Relaxed point defects in ZrTiN2S (P63mc)

Each is one defect in a periodic cell, named by the atoms that it adds and removes. Nearby atoms may have rearranged, and its site needn't be the most stable one. Unless it was free, the lattice is the bulk crystal's, which may come from another functional.

N in place of one Zr atom (N37S18Ti18Zr17, charge -2, atomic moments summing to 0.8 μB), loosely relaxed in r2SCAN:
90
Lattice="10.5421 0 0 5.271 9.1297 0 0 0 12.5174" pbc="T T T"
N 9.456 2.138 0.164
N 9.033 0.949 0.609
N 10.61 4.284 0.59
N 1.755 1.01 0.7
N 5.304 1.037 0.721
N 3.538 4.036 0.701
N 7.011 4.023 0.688
N 5.278 7.075 0.698
N 8.756 7.084 0.713
N 12.314 7.127 0.7
Zr 7.129 2.012 1.206
Zr 5.283 5.046 1.246
Zr 8.826 5.015 1.213
Zr 12.323 5.076 1.236
Zr 10.532 8.108 1.224
Zr 14.104 8.108 1.227
Zr 3.471 2.008 1.25
Zr 7.005 8.156 1.253
S 7.069 0.004 3.03
S 5.302 3.024 3.083
S 8.792 3.037 3.135
S 3.536 6.089 3.075
S 7.033 6.068 3.096
S 10.547 6.091 3.081
S 8.789 9.123 3.065
S 1.776 3.059 3.174
S 5.275 9.1 3.178
Ti 10.562 2.027 4.839
Ti 3.507 2.047 4.936
Ti 7.048 2.043 4.922
Ti 12.315 5.04 4.928
Ti 8.784 5.051 4.934
Ti 7.007 8.109 4.939
Ti 14.098 8.108 4.92
Ti 5.295 5.06 4.973
Ti 10.545 8.098 4.962
N 5.266 0.995 5.249
N 8.769 1.004 5.239
N 12.31 7.087 5.243
N 1.784 0.997 5.254
N 3.555 4.073 5.284
N 7.026 4.057 5.287
N 10.539 4.072 5.251
N 5.274 7.057 5.287
N 8.786 7.102 5.264
N 7.021 2.02 6.937
N 10.547 2.024 6.901
N 12.299 5.047 6.945
N 7.015 8.115 6.949
N 10.556 8.098 6.948
N 14.064 8.117 6.927
N 3.506 2.036 6.952
N 5.285 5.058 6.974
N 8.789 5.069 6.953
Zr 8.794 1.02 7.43
Zr 1.754 1.014 7.476
Zr 5.261 1.009 7.465
Zr 7.037 4.047 7.492
Zr 10.541 4.042 7.465
Zr 3.525 4.061 7.496
Zr 5.268 7.092 7.489
Zr 8.78 7.106 7.478
Zr 12.322 7.083 7.454
S 10.521 0.018 9.342
S 5.272 3.025 9.339
S 8.776 3.027 9.322
S 3.529 6.08 9.285
S 7.022 6.091 9.329
S 10.548 6.089 9.346
S 8.782 9.121 9.3
S 12.295 9.103 9.317
S 12.248 3.02 9.399
Ti 8.682 0.916 11.033
Ti 3.536 4.04 11.235
Ti 7.023 4.033 11.225
Ti 10.567 4.211 11.235
Ti 5.274 7.072 11.223
Ti 8.751 7.102 11.246
Ti 12.312 7.092 11.228
Ti 5.251 0.992 11.256
Ti 1.761 0.995 11.368
N 3.521 2.005 11.536
N 7.015 1.962 11.509
N 5.283 5.059 11.518
N 8.725 5.087 11.5
N 12.417 5.124 11.487
N 14.057 8.046 11.489
N 7.011 8.108 11.531
N 10.509 8.11 11.539
N 10.363 2.096 11.648

N in place of one Zr atom (N37S18Ti18Zr17, charge -4, atomic moments summing to 0.8 μB), loosely relaxed in r2SCAN:
90
Lattice="10.5421 0 0 5.271 9.1297 0 0 0 12.5174" pbc="T T T"
N 10.024 0.447 0.315
N 5.323 1.04 0.694
N 1.861 1.073 0.676
N 8.974 1.115 0.708
N 7.038 4.028 0.718
N 3.503 4.064 0.713
N 10.494 4.177 0.664
N 5.247 6.983 0.737
N 12.255 7.083 0.712
N 8.688 7.161 0.719
Zr 3.519 2.039 1.236
Zr 7.148 2.009 1.202
Zr 12.231 5.021 1.232
Zr 8.785 5.086 1.23
Zr 10.497 8.127 1.205
Zr 6.894 8.246 1.22
Zr 5.272 5.011 1.262
Zr 14.051 8.072 1.283
S 7.033 0 3.037
S 3.501 0.019 3.073
S 5.306 3.019 3.096
S 7.008 6.097 3.116
S 10.514 6.114 3.085
S 14.041 6.076 3.098
S 8.776 3.059 3.179
S 12.308 3.061 3.178
S 15.797 9.106 3.218
Ti 10.546 2.051 4.849
Ti 3.512 2.046 4.917
Ti 7.049 2.06 4.927
Ti 8.77 5.074 4.931
Ti 12.319 5.061 4.918
Ti 6.997 8.125 4.94
Ti 14.076 8.12 4.946
Ti 5.286 5.085 4.979
Ti 10.538 8.12 4.958
N 5.286 0.998 5.247
N 10.544 4.097 5.248
N 12.295 7.12 5.25
N 1.776 1.02 5.252
N 8.752 1.007 5.252
N 3.553 4.076 5.272
N 7.013 4.082 5.291
N 5.259 7.076 5.3
N 8.769 7.125 5.265
N 3.531 2.03 6.91
N 7.02 2.044 6.927
N 10.532 2.042 6.885
N 8.786 5.088 6.938
N 12.31 5.085 6.912
N 7.006 8.135 6.944
N 10.536 8.112 6.943
N 14.05 8.125 6.941
N 5.279 5.081 6.971
Zr 1.755 1.046 7.466
Zr 5.276 1.017 7.472
Zr 8.785 1.033 7.457
Zr 3.519 4.06 7.477
Zr 7.034 4.07 7.493
Zr 10.554 4.068 7.461
Zr 5.262 7.109 7.502
Zr 8.769 7.119 7.484
Zr 12.299 7.106 7.475
S 1.805 3.073 9.212
S 3.498 0.01 9.303
S 7.027 0.006 9.306
S 10.516 0.025 9.293
S 5.288 3.039 9.303
S 8.767 3.07 9.275
S 3.516 6.082 9.297
S 7.009 6.112 9.308
S 10.54 6.092 9.307
Ti 9.002 1.096 11.149
Ti 5.311 1.04 11.24
Ti 7.027 4.041 11.243
Ti 3.533 4.054 11.239
Ti 12.286 7.084 11.247
Ti 1.707 1.11 11.325
N 10.618 2.238 11.255
Ti 10.532 4.138 11.268
Ti 5.217 7.074 11.285
Ti 8.695 7.141 11.268
N 7.078 2.03 11.521
N 3.569 2.076 11.497
N 5.28 5.029 11.526
N 8.684 5.143 11.516
N 12.346 5.071 11.51
N 13.997 8.016 11.519
N 6.925 8.133 11.53
N 10.493 8.133 11.532

N in place of one Ti atom (N37S18Ti17Zr18, charge -1), loosely relaxed in r2SCAN:
90
Lattice="10.5421 0 0 5.271 9.1297 0 0 0 12.5174" pbc="T T T"
N 5.257 7.087 0.645
N 8.762 7.098 0.648
N 12.293 7.096 0.639
N 1.744 1.02 0.702
N 5.254 1.038 0.657
N 8.787 1.016 0.684
N 10.547 4.05 0.684
N 3.521 4.073 0.658
N 7.015 4.065 0.659
Zr 7.034 2.036 1.224
Zr 3.492 2.05 1.228
Zr 5.266 5.076 1.206
Zr 8.785 5.057 1.218
Zr 12.298 5.07 1.219
Zr 6.998 8.116 1.212
Zr 10.533 8.119 1.18
Zr 14.052 8.115 1.213
Zr 10.527 2.032 1.321
S 5.273 3.053 3.047
S 8.757 3.057 3.043
S 7.032 6.084 3.034
S 10.532 6.133 2.987
S 5.243 9.069 3.028
S 12.24 9.113 2.975
S 3.48 0.014 3.069
S 1.789 3.067 3.065
S 14.052 6.089 3.055
Ti 6.968 2.021 4.928
Ti 3.545 2.147 4.95
Ti 8.809 5.117 4.926
Ti 12.277 5.132 4.922
Ti 6.986 8.041 4.884
Ti 10.522 8.147 4.941
Ti 13.999 8.139 4.928
Ti 5.337 5.056 4.956
N 5.223 1.045 5.245
N 5.35 7.051 5.244
N 8.771 7.122 5.228
N 12.262 7.138 5.232
N 8.398 0.835 5.266
N 1.678 1.073 5.264
N 3.582 4.037 5.265
N 7.022 4.087 5.256
N 10.565 4.401 5.254
N 11 1.135 5.67
N 10.659 1.98 6.673
N 8.773 5.101 6.942
N 12.374 5.098 6.94
N 10.541 8.132 6.922
N 14.098 8.062 6.936
N 7.069 8.189 6.923
N 3.493 2.019 6.959
N 6.981 2.073 6.96
N 5.278 5.086 6.974
Zr 10.575 4.109 7.349
Zr 8.725 0.989 7.366
Zr 5.278 1.023 7.475
Zr 3.543 4.067 7.49
Zr 7.046 4.076 7.482
Zr 5.32 7.114 7.46
Zr 8.795 7.115 7.459
Zr 12.309 7.117 7.469
Zr 1.851 1.002 7.665
S 8.87 3.006 9.194
S 7.045 0.009 9.277
S 10.526 0.035 9.285
S 12.268 3.063 9.304
S 3.527 6.097 9.341
S 7.045 6.111 9.329
S 10.553 6.079 9.281
S 5.267 3.039 9.351
S 8.813 9.128 9.351
Ti 5.26 1.031 11.212
Ti 8.795 1.017 11.223
Ti 10.544 4.036 11.217
Ti 3.512 4.061 11.199
Ti 7.019 4.056 11.214
Ti 5.261 7.095 11.191
Ti 8.77 7.092 11.205
Ti 12.301 7.091 11.189
Ti 1.73 1.027 11.254
N 3.482 2.039 11.506
N 7.048 2.035 11.491
N 10.533 2.03 11.526
N 8.791 5.045 11.487
N 5.275 5.073 11.492
N 12.292 5.063 11.495
N 7.006 8.134 11.498
N 10.536 8.122 11.479
N 14.054 8.129 11.49

N in place of one Ti atom (N37S18Ti17Zr18, charge -3), loosely relaxed in r2SCAN:
90
Lattice="10.5421 0 0 5.271 9.1297 0 0 0 12.5174" pbc="T T T"
N 5.297 1.029 0.633
N 3.526 4.052 0.627
N 7.019 4.077 0.647
N 8.78 7.09 0.633
N 1.749 1.01 0.653
N 8.797 1.015 0.697
N 10.551 4.051 0.661
N 5.283 7.083 0.658
N 12.325 7.108 0.658
Zr 3.505 2.024 1.198
Zr 7.048 2.053 1.223
Zr 5.262 5.066 1.204
Zr 8.795 5.058 1.208
Zr 12.31 5.057 1.209
Zr 7.027 8.118 1.216
Zr 10.542 8.114 1.173
Zr 14.09 8.114 1.244
Zr 10.557 2.036 1.301
S 10.564 6.155 2.947
S 8.837 9.11 2.941
S 5.26 3.033 3.015
S 1.793 3.05 3.019
S 8.772 3.094 3.016
S 3.516 6.077 3.013
S 5.301 9.105 3.037
S 7.059 0.03 3.078
S 7.031 6.084 3.065
Ti 3.538 1.981 4.935
Ti 8.83 5.117 4.904
Ti 12.345 5.174 4.937
Ti 7.082 8.092 4.935
Ti 6.96 2.059 4.958
Ti 5.231 5.06 4.986
Ti 10.573 8.116 4.961
Ti 14.118 8.203 5.038
N 2.095 0.786 5.238
N 5.256 0.993 5.235
N 6.939 3.997 5.248
N 10.592 4.517 5.2
N 8.834 7.116 5.221
N 8.776 1.112 5.33
N 3.544 4.075 5.26
N 5.189 7.078 5.283
N 12.35 7.169 5.263
N 9.455 2.19 5.944
N 10.563 1.853 6.745
N 8.72 5.074 6.905
N 7.016 8.024 6.949
N 10.546 8.099 6.94
N 3.511 2.047 6.95
N 6.925 1.98 6.981
N 5.277 5.057 6.987
N 12.325 5.077 6.957
N 14.06 8.119 7.029
Zr 10.504 4.013 7.265
Zr 1.761 0.96 7.36
Zr 5.224 0.994 7.485
Zr 7.022 4.002 7.452
Zr 3.506 4.051 7.472
Zr 5.26 7.075 7.497
Zr 8.79 7.068 7.464
Zr 12.299 7.085 7.489
Zr 8.743 1.01 7.605
S 12.244 3.002 9.248
S 8.812 3.048 9.274
S 10.531 6.028 9.267
S 5.29 9.118 9.347
S 8.767 9.101 9.319
S 5.262 3.022 9.36
S 3.507 6.07 9.35
S 7.034 6.056 9.35
S 12.267 9.109 9.375
Ti 1.739 0.999 11.185
Ti 5.279 1.011 11.185
Ti 8.804 1.01 11.245
Ti 3.52 4.042 11.177
Ti 10.55 4.03 11.191
Ti 7.027 4.059 11.19
Ti 5.279 7.095 11.195
Ti 8.779 7.076 11.181
Ti 12.317 7.093 11.213
N 3.501 2.012 11.48
N 7.066 2.042 11.499
N 10.538 2.028 11.518
N 8.798 5.047 11.491
N 5.267 5.068 11.49
N 12.296 5.061 11.488
N 7.027 8.108 11.498
N 10.541 8.094 11.482
N 14.078 8.12 11.517

N in place of one Ti atom (N37S18Ti17Zr18, charge -2, atomic moments summing to 0.7 μB), loosely relaxed in r2SCAN:
90
Lattice="10.5421 0 0 5.271 9.1297 0 0 0 12.5174" pbc="T T T"
N 5.29 1.03 0.644
N 3.526 4.057 0.64
N 7.017 4.078 0.647
N 8.779 7.098 0.638
N 1.745 1.016 0.666
N 8.792 1.018 0.704
N 10.546 4.054 0.671
N 5.283 7.085 0.66
N 12.327 7.107 0.662
Zr 3.501 2.029 1.208
Zr 7.043 2.055 1.223
Zr 5.266 5.069 1.207
Zr 8.789 5.066 1.211
Zr 12.304 5.058 1.216
Zr 7.024 8.121 1.219
Zr 10.543 8.114 1.179
Zr 14.088 8.118 1.241
Zr 10.55 2.039 1.311
S 5.262 3.034 3.025
S 1.785 3.055 3.029
S 8.757 3.099 3.024
S 3.518 6.079 3.033
S 10.561 6.151 2.96
S 5.292 9.101 3.048
S 8.832 9.112 2.962
S 7.058 0.025 3.081
S 7.032 6.087 3.064
Ti 3.542 1.984 4.934
Ti 6.965 2.074 4.938
Ti 8.829 5.115 4.914
Ti 12.336 5.148 4.934
Ti 7.088 8.104 4.929
Ti 5.226 5.043 4.976
Ti 10.575 8.114 4.954
Ti 14.128 8.115 4.986
N 2.07 0.808 5.247
N 5.271 0.999 5.238
N 10.583 4.5 5.226
N 8.835 7.117 5.226
N 8.801 1.086 5.31
N 6.93 4.004 5.253
N 3.542 4.055 5.262
N 5.2 7.072 5.272
N 12.352 7.14 5.256
N 9.511 2.13 5.8
N 10.512 1.867 6.722
N 8.715 5.066 6.917
N 7.015 8.029 6.943
N 10.551 8.1 6.934
N 3.525 2.038 6.954
N 6.981 1.978 6.968
N 5.268 5.066 6.985
N 12.334 5.074 6.961
N 14.053 8.132 6.992
Zr 10.52 4.052 7.308
Zr 1.771 0.959 7.357
Zr 5.243 0.994 7.481
Zr 3.51 4.044 7.48
Zr 7.008 4.016 7.462
Zr 5.258 7.082 7.494
Zr 8.79 7.073 7.466
Zr 12.3 7.083 7.482
Zr 8.725 0.979 7.63
S 12.236 2.994 9.238
S 0.02 0.002 9.323
S 8.812 3.044 9.269
S 10.534 6.037 9.266
S 7.03 6.066 9.347
S 14.049 6.083 9.35
S 8.771 9.107 9.304
S 5.268 3.023 9.352
S 12.274 9.104 9.363
Ti 1.74 1.006 11.199
Ti 5.276 1.017 11.197
Ti 10.545 4.035 11.205
Ti 3.518 4.05 11.192
Ti 7.024 4.062 11.193
Ti 5.277 7.096 11.2
Ti 8.778 7.085 11.188
Ti 12.318 7.093 11.218
Ti 8.806 1.016 11.259
N 3.498 2.018 11.484
N 7.061 2.041 11.5
N 10.532 2.03 11.522
N 5.265 5.07 11.492
N 8.796 5.054 11.491
N 12.294 5.06 11.491
N 7.025 8.119 11.498
N 10.545 8.098 11.483
N 14.08 8.127 11.516

S in place of one Zr atom (N36S19Ti18Zr17, charge +2), loosely relaxed in r2SCAN:
90
Lattice="10.5421 0 0 5.271 9.1297 0 0 0 12.5174" pbc="T T T"
S 10.54 2.029 0.404
N 5.271 1.066 0.697
N 1.356 1.245 0.695
N 9.185 1.248 0.697
N 10.542 3.595 0.697
N 3.496 4.05 0.676
N 7.042 4.044 0.675
N 5.265 7.117 0.676
N 8.738 7.08 0.691
N 12.342 7.082 0.695
Zr 5.269 5.07 1.247
Zr 10.538 8.115 1.235
Zr 3.447 2.042 1.261
Zr 7.087 2.042 1.26
Zr 8.799 5.012 1.254
Zr 12.275 5.009 1.258
Zr 6.978 8.161 1.257
Zr 14.098 8.163 1.257
S 3.469 0.024 2.967
S 7.068 0.025 2.971
S 5.27 3.037 3.026
S 10.54 6.04 2.963
S 7.03 6.088 3.026
S 14.049 6.089 3.025
S 1.793 3.064 3.194
S 8.747 3.065 3.195
S 5.271 9.087 3.193
Ti 10.545 2.032 4.832
Ti 3.511 2.058 4.944
Ti 7.036 2.058 4.941
Ti 8.765 5.048 4.945
Ti 12.328 5.051 4.944
Ti 7.002 8.108 4.944
Ti 14.087 8.105 4.94
Ti 5.274 5.073 5.009
Ti 10.544 8.115 5.011
N 1.797 0.993 5.238
N 5.269 0.999 5.233
N 8.745 0.989 5.234
N 10.545 4.099 5.236
N 8.804 7.11 5.235
N 12.282 7.107 5.233
N 3.555 4.082 5.29
N 6.988 4.079 5.289
N 5.27 7.056 5.287
N 10.54 2.027 6.885
N 8.772 5.071 6.949
N 7.021 8.103 6.95
N 3.52 2.041 6.952
N 7.02 2.039 6.951
N 5.272 5.073 7.021
N 12.312 5.07 6.951
N 10.542 8.116 6.972
N 14.06 8.1 6.95
Zr 1.755 1.019 7.426
Zr 8.789 1.016 7.418
Zr 10.545 4.053 7.424
Zr 5.272 1.028 7.473
Zr 3.518 4.061 7.504
Zr 7.027 4.06 7.501
Zr 5.272 7.101 7.5
Zr 8.779 7.098 7.473
Zr 12.309 7.097 7.472
S 3.512 0.001 9.339
S 7.032 0.001 9.341
S 1.767 3.047 9.322
S 8.774 3.046 9.325
S 10.543 6.084 9.337
S 5.269 9.12 9.325
S 5.272 3.023 9.428
S 7.046 6.095 9.424
S 14.04 6.095 9.427
Ti 1.827 0.975 11.035
Ti 8.717 0.975 11.032
Ti 10.542 4.139 11.033
Ti 5.272 0.999 11.248
Ti 7.036 4.049 11.212
Ti 3.51 4.051 11.216
Ti 5.271 7.117 11.212
Ti 8.793 7.105 11.245
Ti 12.29 7.107 11.246
N 10.544 2.033 11.329
N 5.27 5.066 11.539
N 10.538 8.113 11.548
N 3.448 1.954 11.571
N 7.091 1.952 11.57
N 8.876 5.05 11.567
N 12.202 5.054 11.569
N 7.046 8.202 11.564
N 14.028 8.207 11.567

S in place of one Zr atom (N36S19Ti18Zr17, charge -2), loosely relaxed in r2SCAN:
90
Lattice="10.5421 0 0 5.271 9.1297 0 0 0 12.5174" pbc="T T T"
N 8.634 0.821 0.56
N 1.78 1.003 0.641
N 10.716 4.035 0.623
N 5.289 1.051 0.7
S 10.002 2.523 0.698
N 3.521 4.056 0.69
N 7.009 4.099 0.686
N 5.303 7.086 0.693
N 8.778 7.054 0.698
N 12.282 7.111 0.697
Zr 3.465 2.016 1.233
Zr 7.101 2.037 1.2
Zr 8.829 4.993 1.204
Zr 5.277 5.069 1.241
Zr 10.528 8.131 1.216
Zr 14.07 8.079 1.232
Zr 7.026 8.157 1.226
Zr 12.352 5.085 1.258
S 3.513 0.002 3.044
S 10.549 6.076 3.048
S 7.027 0.001 3.077
S 5.281 3.046 3.08
S 3.529 6.075 3.087
S 7.045 6.081 3.086
S 1.788 3.06 3.175
S 8.755 3.071 3.205
S 5.261 9.111 3.156
Ti 10.551 2.03 4.845
Ti 7.034 2.043 4.933
Ti 3.502 2.056 4.936
Ti 12.32 5.047 4.932
Ti 8.771 5.062 4.923
Ti 7.002 8.119 4.925
Ti 14.084 8.124 4.925
Ti 5.286 5.071 4.972
Ti 10.552 8.122 4.957
N 1.777 0.998 5.248
N 8.761 1.009 5.248
N 10.541 4.08 5.241
N 8.794 7.126 5.248
N 12.308 7.093 5.246
N 5.25 1.015 5.256
N 3.551 4.079 5.288
N 7.01 4.066 5.287
N 5.268 7.072 5.281
N 3.495 2.042 6.949
N 7.017 2.025 6.943
N 10.545 2.027 6.897
N 8.783 5.089 6.93
N 12.295 5.059 6.94
N 7.013 8.115 6.943
N 10.559 8.114 6.949
N 14.063 8.127 6.94
N 5.283 5.076 6.972
Zr 8.79 1.031 7.45
Zr 10.532 4.052 7.434
Zr 1.75 1.016 7.464
Zr 5.255 1.023 7.47
Zr 3.523 4.071 7.487
Zr 7.038 4.058 7.485
Zr 5.267 7.101 7.489
Zr 8.782 7.119 7.46
Zr 12.32 7.094 7.456
S 3.515 0.001 9.293
S 5.264 3.042 9.319
S 8.785 3.054 9.281
S 3.517 6.074 9.279
S 7.041 6.086 9.343
S 10.547 6.091 9.328
S 12.293 9.121 9.348
S 10.528 0.032 9.367
S 12.258 3.043 9.37
Ti 10.589 4.155 11.087
Ti 8.683 0.908 11.174
Ti 5.254 1.035 11.235
Ti 3.528 4.056 11.223
Ti 7.04 4.053 11.22
Ti 5.284 7.068 11.22
Ti 8.787 7.102 11.239
Ti 12.304 7.09 11.219
Ti 1.776 0.992 11.296
N 3.53 2.035 11.509
N 7.005 2.068 11.49
N 8.826 5.043 11.516
N 5.263 5.056 11.508
N 12.35 5.126 11.492
N 14.071 7.979 11.47
N 7.05 8.101 11.511
N 10.505 8.138 11.528
N 10.357 2.122 11.587

S in place of one Ti atom (N36S19Ti17Zr18, charge -2), loosely relaxed in r2SCAN:
90
Lattice="10.5421 0 0 5.271 9.1297 0 0 0 12.5174" pbc="T T T"
N 5.258 1.018 0.635
N 3.532 4.065 0.639
N 7.012 4.063 0.629
N 5.268 7.084 0.645
N 8.768 7.101 0.644
N 12.313 7.088 0.641
N 1.755 1.018 0.668
N 8.785 1.018 0.661
N 10.545 4.057 0.678
Zr 3.504 2.039 1.211
Zr 7.022 2.03 1.196
Zr 5.274 5.068 1.201
Zr 8.774 5.064 1.202
Zr 12.307 5.056 1.216
Zr 7.006 8.123 1.218
Zr 10.542 8.11 1.184
Zr 14.067 8.124 1.216
Zr 10.541 2.024 1.278
S 8.717 3.079 2.939
S 5.272 3.039 3.038
S 1.813 3.064 3.009
S 3.516 6.09 3.042
S 7.03 6.089 3.036
S 10.545 6.092 3.016
S 5.266 9.105 3.016
S 8.818 9.103 2.99
S 12.265 9.106 2.967
Ti 3.543 1.984 4.935
Ti 12.409 5.098 4.93
Ti 7.082 8.107 4.937
Ti 14.022 8.077 4.946
Ti 7.004 1.994 4.974
Ti 5.286 5.112 4.964
Ti 8.755 5.054 4.978
Ti 10.549 8.097 4.955
N 5.278 0.98 5.246
S 10.072 2.636 5.224
N 12.286 7.094 5.248
N 8.457 0.78 5.292
N 2.05 0.857 5.259
N 3.531 4.098 5.259
N 6.997 4.098 5.261
N 10.615 4.205 5.272
N 5.288 7.081 5.262
N 8.806 7.075 5.252
N 10.5 2.098 6.834
N 10.542 8.114 6.94
N 3.545 2.069 6.953
N 6.989 2.062 6.972
N 5.277 5.075 6.978
N 8.794 5.071 6.971
N 12.32 5.089 6.964
N 7.033 8.087 6.956
N 14.067 8.057 6.979
Zr 1.779 1.013 7.364
Zr 8.733 0.981 7.436
Zr 5.261 1.019 7.484
Zr 3.526 4.075 7.484
Zr 7.029 4.074 7.486
Zr 5.285 7.102 7.483
Zr 8.788 7.108 7.48
Zr 12.305 7.108 7.485
Zr 10.572 4.124 7.571
S 3.502 0.009 9.301
S 7.027 0 9.307
S 10.546 0.051 9.255
S 5.269 3.044 9.346
S 8.789 3.035 9.318
S 12.286 3.023 9.29
S 7.038 6.091 9.34
S 10.547 6.1 9.335
S 3.513 6.085 9.358
Ti 1.743 1.017 11.206
Ti 5.26 1.015 11.189
Ti 8.793 1.017 11.209
Ti 10.539 4.039 11.233
Ti 3.519 4.055 11.186
Ti 7.022 4.05 11.178
Ti 5.268 7.092 11.195
Ti 8.773 7.096 11.202
Ti 12.309 7.087 11.198
N 3.494 2.031 11.487
N 7.029 2.02 11.487
N 10.542 2.029 11.516
N 12.294 5.049 11.494
N 5.275 5.074 11.484
N 8.791 5.062 11.493
N 7.01 8.127 11.49
N 10.54 8.11 11.481
N 14.067 8.128 11.489

S in place of one Ti atom (N36S19Ti17Zr18, charge -1, atomic moments summing to 0.8 μB), loosely relaxed in r2SCAN:
90
Lattice="10.5421 0 0 5.271 9.1297 0 0 0 12.5174" pbc="T T T"
N 5.264 1.019 0.643
N 3.529 4.062 0.641
N 7.008 4.062 0.644
N 1.75 1.021 0.673
N 8.783 1.022 0.674
N 10.537 4.057 0.686
N 5.266 7.093 0.65
N 8.77 7.092 0.651
N 12.305 7.088 0.651
Zr 3.507 2.034 1.21
Zr 7.02 2.032 1.209
Zr 5.267 5.073 1.202
Zr 8.769 5.06 1.211
Zr 12.304 5.055 1.212
Zr 7.01 8.124 1.218
Zr 10.536 8.112 1.189
Zr 14.061 8.123 1.219
Zr 10.537 2.024 1.281
S 1.818 3.071 3.01
S 8.718 3.073 3.003
S 7.023 6.095 3.042
S 14.055 6.094 3.04
S 5.266 9.106 3.031
S 8.816 9.103 2.99
S 12.261 9.103 2.989
S 5.268 3.043 3.056
S 10.539 6.08 3.052
Ti 3.554 1.99 4.939
Ti 6.984 1.99 4.945
Ti 8.711 5.107 4.936
Ti 12.384 5.102 4.93
Ti 7.065 8.109 4.936
Ti 10.545 8.101 4.941
Ti 14.019 8.106 4.938
Ti 5.274 5.123 4.959
N 5.271 0.976 5.245
S 10.468 2.482 5.179
N 8.789 7.086 5.245
N 12.292 7.09 5.243
N 2.065 0.852 5.275
N 8.479 0.852 5.28
N 3.515 4.123 5.255
N 7.025 4.119 5.254
N 10.548 4.102 5.289
N 5.264 7.089 5.257
N 10.533 2.059 6.802
N 8.805 5.077 6.944
N 12.278 5.081 6.942
N 10.538 8.113 6.926
N 3.554 2.084 6.95
N 6.979 2.082 6.953
N 5.271 5.075 6.966
N 7.023 8.077 6.955
N 14.053 8.076 6.96
Zr 1.815 0.989 7.41
Zr 8.718 0.987 7.425
Zr 5.267 1.023 7.485
Zr 3.514 4.087 7.482
Zr 7.029 4.086 7.482
Zr 5.269 7.104 7.482
Zr 8.787 7.108 7.48
Zr 12.294 7.108 7.48
Zr 10.546 4.118 7.582
S 3.508 0.005 9.292
S 7.024 0.004 9.295
S 10.539 0.052 9.255
S 8.794 3.026 9.294
S 12.284 3.023 9.289
S 5.267 3.051 9.349
S 7.036 6.091 9.338
S 10.539 6.1 9.331
S 14.042 6.09 9.341
Ti 1.74 1.019 11.213
Ti 5.265 1.019 11.195
Ti 8.789 1.018 11.218
Ti 10.537 4.037 11.236
Ti 3.515 4.052 11.185
Ti 7.012 4.054 11.186
Ti 5.266 7.098 11.198
Ti 8.77 7.088 11.206
Ti 12.302 7.088 11.205
N 3.496 2.024 11.489
N 7.032 2.025 11.491
N 10.536 2.031 11.518
N 12.291 5.049 11.495
N 5.268 5.081 11.487
N 8.784 5.053 11.496
N 7.015 8.129 11.492
N 10.537 8.113 11.482
N 14.058 8.128 11.493

Zr in place of one N atom (N35S18Ti18Zr19, charge +1), loosely relaxed in r2SCAN:
90
Lattice="10.5421 0 0 5.271 9.1297 0 0 0 12.5174" pbc="T T T"
N 1.536 1.141 0.469
N 9.012 1.149 0.465
N 10.54 3.801 0.467
N 3.508 4.059 0.682
N 7.03 4.059 0.683
N 5.267 7.109 0.681
N 5.271 1.017 0.763
N 8.785 7.106 0.762
N 12.298 7.105 0.763
Zr 3.471 2.026 1.181
Zr 7.067 2.027 1.18
Zr 8.809 5.042 1.178
Zr 12.271 5.042 1.18
Zr 5.268 5.075 1.232
Zr 7.008 8.158 1.176
Zr 14.072 8.158 1.176
Zr 10.541 8.119 1.28
Zr 10.539 2.034 1.72
S 3.447 0.04 3.041
S 7.096 0.042 3.04
S 10.541 6.012 3.04
S 5.27 3.045 3.057
S 1.828 3.085 3.118
S 8.711 3.085 3.122
S 7.026 6.089 3.051
S 14.056 6.088 3.058
S 5.269 9.049 3.124
Ti 3.517 2.042 4.949
Ti 7.032 2.044 4.949
Ti 5.272 5.073 4.893
Ti 12.312 5.066 4.95
Ti 7.019 8.11 4.95
Ti 14.072 8.109 4.949
Ti 8.778 5.065 4.952
Ti 10.544 8.116 4.967
Ti 10.546 2.027 5.06
N 5.272 1.022 5.228
N 3.518 4.06 5.247
N 7.022 4.065 5.247
N 5.273 7.093 5.247
N 8.781 7.101 5.232
N 12.306 7.1 5.23
N 1.742 1.024 5.271
N 8.804 1.025 5.271
N 10.544 4.039 5.27
N 3.494 2.043 6.943
N 7.045 2.046 6.939
N 5.266 5.073 6.893
N 8.781 5.051 6.939
N 12.3 5.052 6.942
N 7.005 8.126 6.94
N 10.541 8.117 6.9
N 14.076 8.125 6.941
N 10.542 2.031 7.03
Zr 5.271 1.034 7.441
Zr 8.772 7.097 7.443
Zr 12.312 7.097 7.442
Zr 1.773 1.007 7.49
Zr 8.77 1.008 7.488
Zr 3.538 4.075 7.467
Zr 7.001 4.078 7.463
Zr 10.543 4.08 7.486
Zr 5.272 7.074 7.465
S 10.541 6.172 9.219
S 8.857 9.089 9.215
S 12.227 9.093 9.211
S 5.272 3.056 9.269
S 3.524 6.08 9.271
S 7.017 6.078 9.266
S 10.54 0.052 9.497
S 8.831 3.017 9.502
S 12.252 3.018 9.501
Ti 2.212 0.752 11.058
Ti 8.334 0.758 11.053
Ti 10.539 4.583 11.056
Ti 3.535 4.069 11.219
Ti 7.002 4.069 11.216
Ti 5.268 7.069 11.213
Ti 5.269 0.985 11.27
Ti 8.818 7.12 11.276
Ti 12.27 7.115 11.273
Zr 10.551 2.03 11.382
N 3.651 2.046 11.527
N 6.896 2.039 11.526
N 5.272 5.074 11.509
N 8.7 5.182 11.53
N 12.378 5.184 11.528
N 7.079 7.988 11.525
N 13.994 8.002 11.524
N 10.54 8.116 11.555
